Relaxed crystal structures

Rb2ScSbSe4 (P2/m), relaxed in r2SCAN+rVV10:
{"group": "P2/m", "cell": {"a": 7.18, "b": 4.09, "c": 8.175, "beta": 106.44}, "sites": [["Rb", "1a", 0, 0, 0], ["Rb", "1e", 0.5, 0.5, 0], ["Sc", "1f", 0, 0.5, 0.5], ["Sb", "1g", 0.5, 0, 0.5], ["Se", "2m", 0.2186, 0, 0.6892], ["Se", "2n", 0.2549, 0.5, 0.3052]]}

Rb5Sc3Sb2Se10 (C2/m), relaxed in r2SCAN+rVV10:
{"group": "C2/m", "cell": {"a": 35.464, "b": 4.073, "c": 12.294, "beta": 140.15}, "sites": [["Sc", "2a", 0, 0, 0], ["Sc", "4i", 0.5978, 0, 0.0015], ["Sb", "4i", 0.1994, 0, 0.0056], ["Rb", "2c", 0, 0, 0.5], ["Rb", "4i", 0.5963, 0, 0.4942], ["Rb", "4i", 0.1997, 0, 0.4995], ["Se", "4i", 0.5821, 0, 0.1877], ["Se", "4i", 0.1806, 0, 0.1909], ["Se", "4i", 0.7884, 0, 0.2055], ["Se", "4i", 0.3896, 0, 0.1922], ["Se", "4i", 0.9833, 0, 0.1839]]}

Y3SbSe6 (P21/m), relaxed in r2SCAN+rVV10:
{"group": "P2_1/m", "cell": {"a": 13.998, "b": 4.084, "c": 12.401, "beta": 125.18}, "sites": [["Sb", "2e", 0.1298, 0.25, -0.001], ["Y", "2e", 0.1241, 0.25, 0.6731], ["Y", "2e", 0.3676, 0.75, 0.3343], ["Y", "2e", 0.3727, 0.75, 0.6838], ["Se", "2e", 0.123, 0.75, 0.1552], ["Se", "2e", 0.1269, 0.75, 0.5148], ["Se", "2e", 0.1068, 0.75, 0.8232], ["Se", "2e", 0.3754, 0.25, 0.1833], ["Se", "2e", 0.3791, 0.25, 0.508], ["Se", "2e", 0.3694, 0.25, 0.8276]]}

RbSc2SbSe5 (P21/m), relaxed in r2SCAN+rVV10:
{"group": "P2_1/m", "cell": {"a": 13.944, "b": 3.931, "c": 11.922, "beta": 129.38}, "sites": [["Rb", "2e", 0.1689, 0.75, 0.4781], ["Sc", "2e", 0.1173, 0.25, -0.0077], ["Sc", "2e", 0.379, 0.75, 0.3363], ["Sb", "2e", 0.3403, 0.75, -0.0512], ["Se", "2e", 0.1276, 0.75, 0.1563], ["Se", "2e", 0.0972, 0.75, 0.8142], ["Se", "2e", 0.3628, 0.25, 0.1637], ["Se", "2e", 0.3773, 0.25, 0.4879], ["Se", "2e", 0.3424, 0.25, 0.7965]]}

RbSc2SbSe5 (P21/m), relaxed in r2SCAN+rVV10:
{"group": "P2_1/m", "cell": {"a": 13.959, "b": 3.955, "c": 11.315, "beta": 127.92}, "sites": [["Rb", "2e", 0.1729, 0.75, 0.4998], ["Sb", "2e", 0.1202, 0.25, -0.0361], ["Sc", "2e", 0.3808, 0.75, 0.3375], ["Sc", "2e", 0.3706, 0.75, -0.0306], ["Se", "2e", 0.1412, 0.75, 0.1586], ["Se", "2e", 0.1217, 0.75, 0.7818], ["Se", "2e", 0.3673, 0.25, 0.1465], ["Se", "2e", 0.3808, 0.25, 0.4938], ["Se", "2e", 0.384, 0.25, 0.8258]]}

RbYSc2Se5 (P21/m), relaxed in r2SCAN+rVV10:
{"group": "P2_1/m", "cell": {"a": 13.725, "b": 3.964, "c": 11.308, "beta": 127.23}, "sites": [["Rb", "2e", 0.1783, 0.75, 0.5122], ["Y", "2e", 0.1125, 0.25, -0.038], ["Sc", "2e", 0.381, 0.75, 0.3355], ["Sc", "2e", 0.3713, 0.75, -0.0235], ["Se", "2e", 0.1361, 0.75, 0.1617], ["Se", "2e", 0.1162, 0.75, 0.7874], ["Se", "2e", 0.3733, 0.25, 0.1545], ["Se", "2e", 0.3788, 0.25, 0.4909], ["Se", "2e", 0.382, 0.25, 0.8301]]}

RbY2SbSe5 (Pm), relaxed in r2SCAN+rVV10:
{"group": "Pm", "cell": {"a": 14.269, "b": 4.106, "c": 11.763, "beta": 127.5}, "sites": [["Rb", "1b", 0.172, 0.5, 0.488], ["Rb", "1a", 0.8189, 0, 0.496], ["Sb", "1a", 0.1181, 0, 0.9484], ["Sb", "1b", 0.3734, 0.5, 0.9577], ["Y", "1b", 0.892, 0.5, 0.0238], ["Y", "1a", 0.6468, 0, 0.031], ["Y", "1b", 0.3743, 0.5, 0.3234], ["Y", "1a", 0.6209, 0, 0.6597], ["Se", "1b", 0.1283, 0.5, 0.1329], ["Se", "1a", 0.867, 0, 0.8379], ["Se", "1b", 0.111, 0.5, 0.7725], ["Se", "1a", 0.8986, 0, 0.201], ["Se", "1a", 0.3615, 0, 0.1379], ["Se", "1b", 0.6361, 0.5, 0.8477], ["Se", "1a", 0.3721, 0, 0.4839], ["Se", "1b", 0.6204, 0.5, 0.4978], ["Se", "1a", 0.3883, 0, 0.8133], ["Se", "1b", 0.6232, 0.5, 0.1726]]}

RbSbS2 (P-1), relaxed in r2SCAN+rVV10:
{"group": "P-1", "cell": {"a": 6.447, "b": 6.466, "c": 12.098, "alpha": 101.11, "beta": 99.43, "gamma": 103.9}, "sites": [["Rb", "2i", 0.1702, 0.4362, 0.3466], ["Rb", "2i", 0.2115, 0.8904, 0.078], ["Sb", "2i", 0.2845, 0.9881, 0.5871], ["Sb", "2i", 0.3054, 0.4166, 0.8464], ["S", "2i", 0.2615, 0.0239, 0.8179], ["S", "2i", 0.292, 0.376, 0.624], ["S", "2i", 0.3055, 0.4223, 0.0921], ["S", "2i", 0.3285, 0.9835, 0.3667]]}
